Relaxed structures from a DFT study of P on N's site at the threading mixed (a+c) dislocation in GaN (P63mc)

They can include metastable forms and reference structures, such as a clean host or a free molecule. Learned potentials proposed many of the starting structures, and made any amorphous part.

The defect in the perfect supercell (Ga336N335P, charge +1, net moment 1 μB), relaxed in r2SCAN:
672
Lattice="17.5099 -19.2996 0 20.6935 19.2996 0 0 0 10.3674" pbc="T T T"
Ga 17.511 -17.713 0.088
Ga 15.698 -14.591 0.082
Ga 19.322 -14.594 0.083
N 22.31 -14.7 1.948
N 11.129 -11.942 1.949
N 14.307 -11.932 1.947
N 17.508 -11.944 1.942
N 20.709 -11.932 1.946
N 23.887 -11.942 1.948
N 9.543 -9.187 1.948
N 12.723 -9.182 1.948
N 15.914 -9.187 1.948
N 19.103 -9.187 1.948
N 22.293 -9.182 1.948
N 25.474 -9.187 1.947
N 7.955 -6.433 1.947
N 11.137 -6.429 1.947
N 14.323 -6.431 1.947
N 17.508 -6.431 1.947
N 20.694 -6.431 1.947
N 23.88 -6.429 1.947
N 27.062 -6.432 1.947
N 30.243 -6.434 1.947
N 6.367 -3.678 1.948
N 9.549 -3.675 1.947
N 12.733 -3.675 1.947
N 15.917 -3.675 1.947
N 19.1 -3.675 1.947
N 22.284 -3.675 1.947
N 25.468 -3.675 1.947
N 28.65 -3.676 1.947
N 31.833 -3.679 1.948
N 1.597 -0.94 1.948
N 4.777 -0.924 1.949
N 7.961 -0.92 1.948
N 11.144 -0.919 1.947
N 14.326 -0.919 1.946
N 17.509 -0.919 1.946
N 20.691 -0.919 1.946
N 23.874 -0.919 1.946
N 27.057 -0.919 1.947
N 30.239 -0.92 1.948
N 33.423 -0.924 1.949
N 36.603 -0.94 1.948
N 3.19 1.835 1.943
N 6.373 1.838 1.949
N 9.555 1.838 1.947
N 12.737 1.838 1.947
N 15.918 1.838 1.946
N 19.1 1.837 1.946
N 22.282 1.837 1.946
N 25.463 1.838 1.947
N 28.645 1.838 1.947
N 31.827 1.838 1.949
N 35.011 1.835 1.943
N 7.973 4.598 1.948
N 11.15 4.596 1.947
N 14.329 4.595 1.946
N 17.509 4.594 1.946
N 20.69 4.594 1.946
N 23.871 4.595 1.947
N 27.05 4.596 1.947
N 30.227 4.598 1.948
N 33.4 4.6 1.948
N 9.557 7.355 1.947
N 12.738 7.352 1.947
N 15.918 7.351 1.946
N 19.1 7.351 1.947
N 22.281 7.351 1.947
N 25.462 7.352 1.947
N 28.642 7.354 1.948
N 11.145 10.11 1.947
N 14.326 10.107 1.947
N 17.508 10.106 1.947
N 20.691 10.106 1.947
N 23.873 10.107 1.947
N 27.055 10.108 1.947
N 15.915 12.861 1.947
N 19.099 12.861 1.948
N 22.283 12.861 1.948
N 25.467 12.861 1.948
N 17.504 15.612 1.949
N 20.691 15.614 1.949
N 23.878 15.612 1.949
N 17.509 -17.515 2.009
N 15.868 -14.68 2.01
N 19.149 -14.68 2.009
Ga 17.508 -15.62 2.546
Ga 14.282 -15.633 2.602
Ga 20.735 -15.634 2.602
Ga 12.719 -12.86 2.588
Ga 22.298 -12.86 2.588
Ga 15.905 -12.827 2.599
Ga 19.111 -12.828 2.599
Ga 11.133 -10.104 2.587
Ga 14.315 -10.093 2.59
Ga 17.508 -10.1 2.586
Ga 20.701 -10.093 2.59
Ga 23.884 -10.103 2.587
Ga 27.065 -10.107 2.586
Ga 28.652 -7.352 2.586
Ga 9.547 -7.349 2.587
Ga 12.729 -7.344 2.587
Ga 15.916 -7.346 2.586
Ga 19.101 -7.346 2.587
Ga 22.288 -7.343 2.587
Ga 25.47 -7.348 2.586
Ga 4.779 -4.603 2.588
Ga 7.96 -4.596 2.587
Ga 11.141 -4.592 2.586
Ga 14.325 -4.592 2.586
Ga 17.509 -4.592 2.586
Ga 20.692 -4.592 2.586
Ga 23.876 -4.591 2.586
Ga 27.058 -4.594 2.586
Ga 30.24 -4.597 2.586
Ga 3.193 -1.853 2.591
Ga 35.006 -1.853 2.591
Ga 6.372 -1.842 2.587
Ga 9.553 -1.838 2.586
Ga 12.736 -1.837 2.586
Ga 15.918 -1.837 2.586
Ga 19.1 -1.837 2.585
Ga 22.283 -1.837 2.586
Ga 25.465 -1.837 2.586
Ga 28.646 -1.839 2.586
Ga 31.827 -1.842 2.587
Ga 1.622 0.892 2.602
Ga 4.787 0.914 2.587
Ga 7.967 0.917 2.587
Ga 11.147 0.918 2.586
Ga 14.328 0.919 2.586
Ga 17.509 0.919 2.585
Ga 20.691 0.919 2.585
Ga 23.872 0.919 2.586
Ga 27.053 0.918 2.586
Ga 30.234 0.917 2.587
Ga 33.414 0.914 2.587
Ga 36.578 0.893 2.602
Ga 6.388 3.676 2.591
Ga 9.563 3.675 2.587
Ga 12.74 3.675 2.586
Ga 15.919 3.675 2.586
Ga 19.1 3.675 2.586
Ga 22.28 3.675 2.586
Ga 25.46 3.675 2.586
Ga 28.638 3.675 2.587
Ga 31.812 3.676 2.591
Ga 7.969 6.436 2.587
Ga 11.148 6.433 2.586
Ga 14.328 6.432 2.586
Ga 17.509 6.431 2.586
Ga 20.69 6.431 2.586
Ga 23.871 6.432 2.586
Ga 27.052 6.433 2.587
Ga 30.231 6.436 2.588
Ga 12.735 9.189 2.586
Ga 15.917 9.188 2.586
Ga 19.099 9.187 2.586
Ga 22.282 9.187 2.586
Ga 25.464 9.188 2.586
Ga 28.646 9.191 2.587
Ga 14.322 11.944 2.587
Ga 17.506 11.942 2.587
Ga 20.691 11.942 2.587
Ga 23.875 11.943 2.587
Ga 27.059 11.945 2.587
Ga 15.91 14.696 2.588
Ga 19.097 14.695 2.588
Ga 22.285 14.696 2.588
Ga 20.692 17.449 2.59
N 14.294 -15.635 4.539
N 17.508 -15.623 4.515
N 20.722 -15.635 4.539
N 12.726 -12.864 4.541
N 22.29 -12.864 4.541
N 15.911 -12.837 4.537
N 19.105 -12.837 4.537
N 11.136 -10.106 4.54
N 14.319 -10.1 4.541
N 17.508 -10.103 4.54
N 20.698 -10.1 4.541
N 23.88 -10.106 4.54
N 27.062 -10.108 4.539
N 9.548 -7.351 4.539
N 25.469 -7.35 4.539
N 28.651 -7.352 4.539
N 12.73 -7.347 4.539
N 15.916 -7.349 4.539
N 19.101 -7.349 4.539
N 22.286 -7.347 4.539
N 4.777 -4.6 4.54
N 7.959 -4.596 4.539
N 11.141 -4.593 4.539
N 14.325 -4.594 4.539
N 17.509 -4.594 4.539
N 20.692 -4.593 4.539
N 23.876 -4.593 4.539
N 27.058 -4.595 4.539
N 30.241 -4.597 4.539
N 3.189 -1.847 4.542
N 6.37 -1.841 4.54
N 9.552 -1.838 4.539
N 12.735 -1.838 4.538
N 15.918 -1.838 4.538
N 19.1 -1.838 4.538
N 22.283 -1.838 4.538
N 25.466 -1.838 4.539
N 28.648 -1.839 4.539
N 31.83 -1.841 4.54
N 35.011 -1.847 4.542
N 1.615 0.901 4.539
N 4.782 0.915 4.541
N 7.964 0.918 4.54
N 11.146 0.918 4.539
N 14.327 0.918 4.538
N 17.509 0.918 4.538
N 20.691 0.918 4.538
N 23.873 0.918 4.538
N 27.055 0.918 4.539
N 30.236 0.917 4.54
N 33.419 0.915 4.541
N 36.586 0.901 4.539
N 6.38 3.675 4.542
N 9.559 3.675 4.539
N 12.738 3.675 4.538
N 15.919 3.675 4.538
N 19.1 3.675 4.538
N 22.281 3.675 4.538
N 25.462 3.675 4.539
N 28.641 3.675 4.54
N 31.82 3.675 4.542
N 7.964 6.435 4.54
N 11.146 6.433 4.539
N 14.327 6.432 4.538
N 17.509 6.432 4.538
N 20.691 6.432 4.538
N 23.872 6.432 4.539
N 27.054 6.433 4.539
N 30.236 6.434 4.54
N 12.734 9.189 4.539
N 15.917 9.188 4.539
N 19.099 9.188 4.539
N 22.282 9.188 4.539
N 25.465 9.189 4.539
N 28.648 9.191 4.539
N 14.323 11.945 4.539
N 17.507 11.944 4.539
N 20.691 11.944 4.54
N 23.875 11.945 4.54
N 27.059 11.945 4.539
N 15.912 14.699 4.54
N 19.099 14.7 4.54
N 22.284 14.7 4.541
N 20.692 17.456 4.542
Ga 17.508 -17.493 5.111
Ga 15.886 -14.688 5.11
Ga 19.13 -14.689 5.11
Ga 22.305 -14.701 5.183
Ga 11.131 -11.943 5.178
Ga 14.311 -11.935 5.183
Ga 17.508 -11.937 5.187
Ga 20.705 -11.935 5.182
Ga 23.886 -11.943 5.178
Ga 9.544 -9.188 5.178
Ga 12.725 -9.182 5.178
Ga 15.915 -9.184 5.178
Ga 19.102 -9.184 5.178
Ga 22.292 -9.182 5.178
Ga 25.473 -9.187 5.178
Ga 7.956 -6.433 5.178
Ga 11.138 -6.429 5.178
Ga 14.324 -6.43 5.178
Ga 17.509 -6.43 5.178
Ga 20.694 -6.429 5.178
Ga 23.879 -6.429 5.178
Ga 27.061 -6.432 5.178
Ga 30.242 -6.435 5.178
Ga 6.368 -3.679 5.179
Ga 9.55 -3.675 5.178
Ga 12.734 -3.675 5.178
Ga 15.917 -3.675 5.177
Ga 19.1 -3.675 5.177
Ga 22.284 -3.674 5.177
Ga 25.467 -3.675 5.178
Ga 28.649 -3.677 5.178
Ga 31.831 -3.68 5.179
Ga 1.596 -0.936 5.183
Ga 4.781 -0.924 5.179
Ga 7.962 -0.92 5.178
Ga 11.145 -0.919 5.178
Ga 14.327 -0.919 5.177
Ga 17.509 -0.919 5.177
Ga 20.691 -0.919 5.177
Ga 23.874 -0.919 5.177
Ga 27.056 -0.919 5.178
Ga 30.237 -0.921 5.178
Ga 33.419 -0.924 5.179
Ga 36.604 -0.936 5.183
Ga 3.195 1.832 5.189
Ga 6.375 1.836 5.179
Ga 9.557 1.837 5.178
Ga 12.737 1.837 5.177
Ga 15.919 1.837 5.177
Ga 19.1 1.837 5.177
Ga 22.282 1.837 5.177
Ga 25.463 1.837 5.178
Ga 28.644 1.837 5.178
Ga 31.825 1.836 5.179
Ga 35.005 1.833 5.189
Ga 7.972 4.597 5.178
Ga 11.15 4.595 5.178
Ga 14.329 4.594 5.177
Ga 17.509 4.593 5.177
Ga 20.69 4.593 5.177
Ga 23.871 4.594 5.178
Ga 27.05 4.595 5.178
Ga 30.229 4.596 5.179
Ga 33.406 4.599 5.183
Ga 19.1 7.349 5.178
Ga 22.281 7.35 5.178
Ga 9.557 7.354 5.178
Ga 12.737 7.352 5.178
Ga 15.918 7.35 5.177
Ga 25.462 7.351 5.178
Ga 28.643 7.353 5.178
Ga 11.145 10.11 5.178
Ga 14.326 10.107 5.178
Ga 17.508 10.105 5.178
Ga 20.691 10.105 5.178
Ga 23.873 10.106 5.178
Ga 27.056 10.108 5.178
Ga 15.914 12.86 5.178
Ga 19.099 12.86 5.178
Ga 22.283 12.86 5.179
Ga 25.468 12.861 5.178
Ga 17.504 15.613 5.179
Ga 20.691 15.614 5.179
Ga 23.879 15.613 5.179
N 15.873 -14.681 7.048
N 19.143 -14.682 7.049
N 17.509 -17.509 7.051
N 22.301 -14.7 7.133
N 17.508 -11.951 7.142
N 11.13 -11.943 7.131
N 14.312 -11.938 7.133
N 20.704 -11.939 7.133
N 23.886 -11.942 7.131
N 9.543 -9.187 7.131
N 12.725 -9.184 7.13
N 15.916 -9.189 7.132
N 19.101 -9.189 7.132
N 22.291 -9.184 7.13
N 25.473 -9.187 7.131
N 7.955 -6.433 7.131
N 11.138 -6.43 7.13
N 14.324 -6.432 7.131
N 17.508 -6.432 7.131
N 20.693 -6.432 7.131
N 23.879 -6.43 7.13
N 27.061 -6.432 7.13
N 30.244 -6.434 7.131
N 6.366 -3.677 7.132
N 9.549 -3.675 7.131
N 12.733 -3.676 7.13
N 15.917 -3.676 7.13
N 19.1 -3.676 7.13
N 22.284 -3.675 7.13
N 25.468 -3.675 7.13
N 28.651 -3.676 7.131
N 31.833 -3.678 7.132
N 1.593 -0.933 7.135
N 4.776 -0.92 7.133
N 7.96 -0.919 7.131
N 11.143 -0.919 7.13
N 14.326 -0.919 7.13
N 17.509 -0.919 7.13
N 20.691 -0.919 7.13
N 23.874 -0.919 7.13
N 27.057 -0.919 7.13
N 30.24 -0.92 7.131
N 33.423 -0.92 7.133
N 36.607 -0.933 7.135
N 3.182 1.839 7.144
N 6.37 1.837 7.132
N 9.554 1.838 7.131
N 12.736 1.838 7.13
N 15.918 1.838 7.13
N 19.1 1.837 7.13
N 22.282 1.837 7.13
N 25.464 1.838 7.13
N 28.646 1.838 7.131
N 31.83 1.837 7.133
N 35.018 1.839 7.144
N 7.97 4.598 7.13
N 11.149 4.596 7.13
N 14.329 4.595 7.13
N 17.509 4.594 7.13
N 20.69 4.594 7.13
N 23.871 4.595 7.13
N 27.051 4.596 7.13
N 30.23 4.597 7.13
N 33.409 4.6 7.133
N 9.557 7.355 7.131
N 12.737 7.352 7.13
N 15.918 7.351 7.13
N 19.1 7.351 7.13
N 22.281 7.351 7.13
N 25.462 7.352 7.13
N 28.643 7.354 7.131
N 11.145 10.11 7.13
N 14.326 10.108 7.13
N 17.508 10.107 7.131
N 20.691 10.106 7.131
N 23.873 10.107 7.131
N 27.055 10.109 7.131
N 15.915 12.862 7.131
N 19.099 12.861 7.131
N 22.283 12.861 7.131
N 25.467 12.862 7.131
N 17.505 15.615 7.131
N 20.691 15.614 7.132
N 23.877 15.615 7.131
Ga 17.507 -15.619 7.487
Ga 14.314 -15.613 7.762
Ga 20.703 -15.614 7.761
Ga 12.719 -12.86 7.77
Ga 15.903 -12.865 7.76
Ga 19.112 -12.865 7.759
Ga 22.297 -12.86 7.77
Ga 11.134 -10.104 7.769
Ga 14.317 -10.097 7.767
Ga 17.508 -10.105 7.773
Ga 20.699 -10.097 7.767
Ga 23.883 -10.103 7.769
Ga 27.064 -10.107 7.769
Ga 28.652 -7.352 7.769
Ga 9.547 -7.349 7.77
Ga 12.729 -7.345 7.769
Ga 15.916 -7.348 7.77
Ga 19.101 -7.348 7.769
Ga 22.288 -7.345 7.769
Ga 25.47 -7.348 7.769
Ga 4.778 -4.602 7.769
Ga 7.959 -4.595 7.77
Ga 11.141 -4.592 7.769
Ga 14.325 -4.593 7.769
Ga 17.509 -4.593 7.769
Ga 20.692 -4.592 7.769
Ga 23.876 -4.591 7.769
Ga 27.058 -4.594 7.769
Ga 30.24 -4.597 7.77
Ga 3.191 -1.849 7.768
Ga 6.371 -1.84 7.77
Ga 9.553 -1.838 7.769
Ga 12.736 -1.837 7.769
Ga 15.918 -1.837 7.769
Ga 19.1 -1.837 7.769
Ga 22.283 -1.837 7.769
Ga 25.465 -1.837 7.769
Ga 28.647 -1.839 7.77
Ga 31.829 -1.841 7.77
Ga 35.009 -1.849 7.768
Ga 1.587 0.91 7.76
Ga 4.781 0.917 7.774
Ga 7.965 0.918 7.77
Ga 11.146 0.918 7.769
Ga 14.328 0.919 7.769
Ga 17.509 0.919 7.769
Ga 20.691 0.919 7.769
Ga 23.872 0.918 7.769
Ga 27.054 0.918 7.77
Ga 30.236 0.917 7.77
Ga 33.419 0.917 7.774
Ga 36.613 0.911 7.76
Ga 6.383 3.676 7.768
Ga 9.561 3.676 7.769
Ga 12.74 3.675 7.769
Ga 15.919 3.675 7.769
Ga 19.1 3.675 7.769
Ga 22.28 3.675 7.769
Ga 25.46 3.675 7.769
Ga 28.639 3.676 7.769
Ga 31.817 3.676 7.768
Ga 7.968 6.436 7.769
Ga 11.148 6.433 7.769
Ga 14.328 6.432 7.769
Ga 17.509 6.431 7.769
Ga 20.69 6.431 7.769
Ga 23.871 6.431 7.769
Ga 27.052 6.433 7.77
Ga 30.232 6.435 7.77
Ga 12.735 9.189 7.769
Ga 15.917 9.188 7.769
Ga 19.099 9.187 7.769
Ga 22.282 9.187 7.769
Ga 25.464 9.188 7.77
Ga 28.646 9.191 7.77
Ga 14.323 11.944 7.769
Ga 17.506 11.942 7.77
Ga 20.691 11.942 7.77
Ga 23.876 11.943 7.77
Ga 27.059 11.945 7.77
Ga 15.911 14.698 7.769
Ga 19.097 14.696 7.77
Ga 22.285 14.696 7.77
Ga 20.692 17.449 7.771
N 14.234 -15.617 9.722
P 17.508 -15.622 9.704
N 20.784 -15.618 9.721
N 12.71 -12.855 9.725
N 22.306 -12.856 9.725
N 15.87 -12.805 9.721
N 19.145 -12.808 9.721
N 11.132 -10.101 9.723
N 14.309 -10.076 9.72
N 17.509 -10.104 9.725
N 20.707 -10.077 9.72
N 23.884 -10.101 9.723
N 27.064 -10.107 9.722
N 28.652 -7.352 9.722
N 9.547 -7.349 9.723
N 12.728 -7.339 9.722
N 15.917 -7.347 9.723
N 19.101 -7.347 9.723
N 22.289 -7.34 9.722
N 25.47 -7.348 9.722
N 4.782 -4.607 9.722
N 7.96 -4.596 9.723
N 11.141 -4.591 9.722
N 14.326 -4.593 9.722
N 17.509 -4.593 9.722
N 20.692 -4.592 9.722
N 23.877 -4.59 9.722
N 27.058 -4.594 9.722
N 30.239 -4.597 9.723
N 3.206 -1.868 9.72
N 34.995 -1.867 9.72
N 6.373 -1.842 9.723
N 9.554 -1.838 9.722
N 12.736 -1.838 9.722
N 15.918 -1.838 9.722
N 19.1 -1.838 9.722
N 22.283 -1.837 9.722
N 25.465 -1.837 9.722
N 28.646 -1.84 9.723
N 31.827 -1.842 9.723
N 1.626 0.848 9.722
N 4.786 0.913 9.726
N 7.967 0.916 9.723
N 11.148 0.917 9.722
N 14.328 0.918 9.722
N 17.509 0.918 9.722
N 20.691 0.918 9.722
N 23.872 0.918 9.722
N 27.053 0.917 9.722
N 30.233 0.915 9.723
N 33.416 0.914 9.726
N 36.577 0.851 9.722
N 6.411 3.671 9.72
N 9.569 3.674 9.722
N 12.742 3.674 9.722
N 15.92 3.675 9.722
N 19.1 3.675 9.722
N 22.28 3.674 9.722
N 25.458 3.674 9.722
N 28.631 3.674 9.722
N 31.789 3.671 9.72
N 7.971 6.435 9.723
N 11.149 6.433 9.722
N 14.328 6.432 9.722
N 17.509 6.431 9.722
N 20.69 6.431 9.722
N 23.871 6.432 9.722
N 27.051 6.433 9.723
N 30.229 6.435 9.723
N 12.735 9.189 9.722
N 15.917 9.188 9.722
N 19.099 9.187 9.722
N 22.282 9.188 9.722
N 25.464 9.188 9.723
N 28.646 9.191 9.723
N 14.322 11.943 9.722
N 17.506 11.942 9.723
N 20.691 11.942 9.723
N 23.876 11.943 9.723
N 27.06 11.944 9.722
N 15.907 14.693 9.722
N 19.096 14.694 9.724
N 22.287 14.694 9.724
N 20.692 17.441 9.726
Ga 22.36 -14.696 10.363
Ga 11.118 -11.937 10.363
Ga 14.28 -11.897 10.362
Ga 17.507 -11.945 10.358
Ga 20.736 -11.898 10.362
Ga 23.899 -11.936 10.363
Ga 9.54 -9.185 10.362
Ga 12.716 -9.17 10.363
Ga 15.914 -9.182 10.362
Ga 19.102 -9.182 10.362
Ga 22.3 -9.171 10.363
Ga 25.477 -9.184 10.362
Ga 7.956 -6.433 10.362
Ga 11.136 -6.426 10.362
Ga 14.323 -6.428 10.361
Ga 17.509 -6.428 10.362
Ga 20.694 -6.428 10.361
Ga 23.882 -6.425 10.362
Ga 27.062 -6.431 10.361
Ga 30.242 -6.435 10.362
Ga 6.37 -3.68 10.362
Ga 9.551 -3.675 10.362
Ga 12.734 -3.674 10.361
Ga 15.917 -3.674 10.361
Ga 19.101 -3.674 10.361
Ga 22.284 -3.674 10.361
Ga 25.468 -3.674 10.361
Ga 28.649 -3.677 10.362
Ga 31.829 -3.681 10.362
Ga 1.617 -0.984 10.364
Ga 36.584 -0.983 10.364
Ga 4.785 -0.927 10.363
Ga 7.965 -0.921 10.362
Ga 11.146 -0.92 10.361
Ga 14.327 -0.919 10.361
Ga 17.509 -0.919 10.361
Ga 20.691 -0.919 10.361
Ga 23.873 -0.919 10.361
Ga 27.055 -0.92 10.361
Ga 30.235 -0.922 10.362
Ga 33.415 -0.926 10.363
Ga 3.195 1.834 10.359
Ga 6.381 1.835 10.362
Ga 9.559 1.837 10.361
Ga 12.739 1.837 10.361
Ga 15.919 1.837 10.361
Ga 19.1 1.837 10.361
Ga 22.281 1.837 10.361
Ga 25.462 1.837 10.361
Ga 28.641 1.836 10.362
Ga 31.82 1.835 10.363
Ga 35.006 1.836 10.359
Ga 7.99 4.598 10.363
Ga 11.156 4.595 10.362
Ga 14.331 4.594 10.361
Ga 17.51 4.593 10.361
Ga 20.69 4.593 10.361
Ga 23.869 4.594 10.361
Ga 27.044 4.595 10.362
Ga 30.211 4.597 10.363
Ga 33.351 4.604 10.362
Ga 15.919 7.35 10.361
Ga 19.099 7.349 10.361
Ga 22.28 7.349 10.361
Ga 9.562 7.356 10.362
Ga 12.739 7.352 10.361
Ga 25.46 7.351 10.362
Ga 28.638 7.354 10.362
Ga 11.146 10.11 10.361
Ga 14.325 10.105 10.362
Ga 17.508 10.104 10.362
Ga 20.69 10.103 10.362
Ga 23.873 10.104 10.362
Ga 27.055 10.107 10.362
Ga 15.912 12.856 10.362
Ga 19.098 12.855 10.363
Ga 22.284 12.855 10.363
Ga 25.47 12.857 10.363
Ga 17.497 15.599 10.364
Ga 20.691 15.6 10.364
Ga 23.886 15.598 10.364
